Relaxed crystal structures

CsPbCl2F (Amm2), relaxed in r2SCAN+rVV10:
{"group": "Amm2", "cell": {"a": 4.577, "b": 11.485, "c": 11.54}, "sites": [["Cs", "2a", 0, 0, 0], ["Cs", "2a", 0, 0, 0.4738], ["Pb", "4e", 0.5, 0.253, 0.7134], ["Cl", "2b", 0.5, 0, 0.2368], ["Cl", "2b", 0.5, 0, 0.7221], ["Cl", "4e", 0.5, 0.2516, 0.9673], ["F", "4d", 0, 0.2105, 0.1781]]}

CsPbF3 (R3c), relaxed in r2SCAN+rVV10:
{"group": "R3c", "cell": {"a": 6.867, "c": 15.758}, "sites": [["Cs", "6a", 0, 0, 0.268], ["Pb", "6a", 0, 0, 0.0214], ["F", "18b", 0.4607, 0.042, 0.2606]]}

Cs2PbCl2F2 (I4/mmm), relaxed in r2SCAN+rVV10:
{"group": "I4/mmm", "cell": {"a": 4.868, "c": 17.085}, "sites": [["Cs", "4e", 0, 0, 0.3695], ["Pb", "2a", 0, 0, 0], ["Cl", "4e", 0, 0, 0.1689], ["F", "4c", 0, 0.5, 0]]}

CsPbClF2 (P4mm), relaxed in r2SCAN+rVV10:
{"group": "P4mm", "cell": {"a": 4.79, "c": 5.911}, "sites": [["Cs", "1b", 0.5, 0.5, 0.425], ["Pb", "1a", 0, 0, 0.0391], ["Cl", "1a", 0, 0, 0.535], ["F", "2c", 0.5, 0, 0.1014]]}

CsPbClF2 (Cm), relaxed in r2SCAN+rVV10:
{"group": "Cm", "cell": {"a": 6.783, "b": 6.782, "c": 5.861, "beta": 97.2}, "sites": [["Cs", "2a", 0.55, 0, 0.4], ["Pb", "2a", 0.0109, 0, 0.0071], ["Cl", "2a", 0.0634, 0, 0.5072], ["F", "4b", 0.2582, 0.2392, 0.0747]]}

CsPbClF2 (I4mm), relaxed in r2SCAN+rVV10:
{"group": "I4mm", "cell": {"a": 4.057, "c": 14.338}, "sites": [["Cs", "2a", 0, 0, 0.604], ["Pb", "2a", 0, 0, 0.3343], ["Cl", "2a", 0, 0, 0.9568], ["F", "4b", 0, 0.5, 0.2497]]}

CsPbF3 (R3m), relaxed in r2SCAN+rVV10:
{"group": "R3m", "cell": {"a": 6.864, "c": 8.023}, "sites": [["Cs", "3a", 0, 0, 0.53], ["Pb", "3a", 0, 0, 0.0338], ["F", "9b", 0.4813, 0.5187, 0.5109]]}

CsPbF3 (P4mm), relaxed in r2SCAN+rVV10:
{"group": "P4mm", "cell": {"a": 4.716, "c": 4.914}, "sites": [["Cs", "1b", 0.5, 0.5, 0.48], ["Pb", "1a", 0, 0, -0.0106], ["F", "1a", 0, 0, 0.4509], ["F", "2c", 0.5, 0, 0.0658]]}

CsPbF3 (Amm2), relaxed in r2SCAN+rVV10:
{"group": "Amm2", "cell": {"a": 4.76, "b": 7.019, "c": 6.511}, "sites": [["Cs", "2b", 0.5, 0, 0.51], ["Pb", "2a", 0, 0, 0.005], ["F", "2b", 0.5, 0, 0.0462], ["F", "4d", 0, 0.2079, 0.2797]]}

CsPbF3 (P1), relaxed in r2SCAN+rVV10:
{"group": "P1", "cell": {"a": 4.728, "b": 4.875, "c": 4.733, "alpha": 93.78, "beta": 90.36, "gamma": 88.74}, "sites": [["Cs", "1a", 0.5, 0.51, 0.51], ["Pb", "1a", 0.0037, 0.0174, -0.003], ["F", "1a", 0.5042, 0.0926, -0.0073], ["F", "1a", -0.0133, 0.4839, 0.0479], ["F", "1a", 0.0078, 0.0921, 0.494]]}

CsPb2ClF4 (P4mm), relaxed in r2SCAN+rVV10:
{"group": "P4mm", "cell": {"a": 4.097, "c": 10.188}, "sites": [["Cs", "1a", 0, 0, 0], ["Pb", "1b", 0.5, 0.5, 0.319], ["Pb", "1a", 0, 0, 0.6213], ["Cl", "1b", 0.5, 0.5, 0.783], ["F", "2c", 0.5, 0, 0.198], ["F", "2c", 0.5, 0, 0.5012]]}

CsPbF3 (Cm), relaxed in PBEsol:
{"group": "Cm", "cell": {"a": 12.631, "b": 3.843, "c": 4.558, "beta": 90.01}, "sites": [["Cs", "2a", 0.341, 0, 0.54], ["Pb", "2a", 0.0885, 0, 0.0502], ["F", "2a", -0.0261, 0.5, 1.0418], ["F", "2a", 0.0269, 0, 0.5309], ["F", "2a", 0.2202, 0.5, 0.1164]]}

CsPbClF2 (Amm2), relaxed in PBEsol:
{"group": "Amm2", "cell": {"a": 4.512, "b": 4.116, "c": 14.134}, "sites": [["Cs", "2b", 0.5, 0, 0.277], ["Pb", "2a", 0, 0, -0.007], ["Cl", "2a", 0, 0, 0.653], ["F", "2a", 0, 0, 0.4058], ["F", "2b", 0.5, 0, 0.935]]}

CsPbF3 (Amm2), relaxed in r2SCAN+rVV10:
{"group": "Amm2", "cell": {"a": 4.466, "b": 3.832, "c": 12.608}, "sites": [["Cs", "2b", 0.5, 0, 0.2525], ["Pb", "2a", 0, 0, 0.0063], ["F", "2a", 0, 0, 0.3945], ["F", "2b", 0.5, 0, 0.941], ["F", "2a", 0, 0, 0.6465]]}

CsPbF3 (Ima2), relaxed in PBEsol:
{"group": "Ima2", "cell": {"a": 9.485, "b": 6.85, "c": 6.739}, "sites": [["Cs", "4b", 0.25, -0.0062, 0.505], ["Pb", "4a", 0, 0, 0.0094], ["F", "4b", 0.25, 0.0713, 0.0355], ["F", "8c", -0.0389, 0.2382, 0.2603]]}

CsCl2F (P4/mmm), relaxed in r2SCAN+rVV10:
{"group": "P4/mmm", "cell": {"a": 4.143, "c": 6.865}, "sites": [["Cs", "1a", 0, 0, 0], ["Cl", "2h", 0.5, 0.5, 0.3488], ["F", "1c", 0.5, 0.5, 0]]}

Cs2PbClF3 (I4mm), relaxed in PBEsol:
{"group": "I4mm", "cell": {"a": 4.833, "c": 16.98}, "sites": [["Cs", "2a", 0, 0, 0], ["Cs", "2a", 0, 0, 0.3087], ["Pb", "2a", 0, 0, 0.6156], ["Cl", "2a", 0, 0, 0.803], ["F", "2a", 0, 0, 0.4813], ["F", "4b", 0, 0.5, 0.1031]]}

Cs2PbClF3 (I4mm), relaxed in r2SCAN+rVV10:
{"group": "I4mm", "cell": {"a": 4.844, "c": 16.39}, "sites": [["Cs", "2a", 0, 0, 0], ["Cs", "2a", 0, 0, 0.2753], ["Pb", "2a", 0, 0, 0.6165], ["Cl", "2a", 0, 0, 0.802], ["F", "2a", 0, 0, 0.4768], ["F", "4b", 0, 0.5, 0.1181]]}

CsPbClF2 (P3m1), relaxed in PBEsol:
{"group": "P3m1", "cell": {"a": 4.319, "c": 7.86}, "sites": [["Cs", "1b", "1/3", "2/3", 0.303], ["Pb", "1c", "2/3", "1/3", 0.7618], ["Cl", "1a", 0, 0, -0.0079], ["F", "1b", "1/3", "2/3", 0.7006], ["F", "1c", "2/3", "1/3", 0.4724]]}

Cs2Pb2ClF5 (Imm2), relaxed in r2SCAN+rVV10:
{"group": "Imm2", "cell": {"a": 6.732, "b": 10.516, "c": 6.757}, "sites": [["Cs", "2a", 0, 0, 0], ["Cs", "2b", 0, 0.5, 0.0915], ["Pb", "4d", 0, 0.2726, 0.5769], ["Cl", "2a", 0, 0, 0.4851], ["F", "2b", 0, 0.5, 0.5981], ["F", "8e", 0.2303, 0.2967, 0.3251]]}
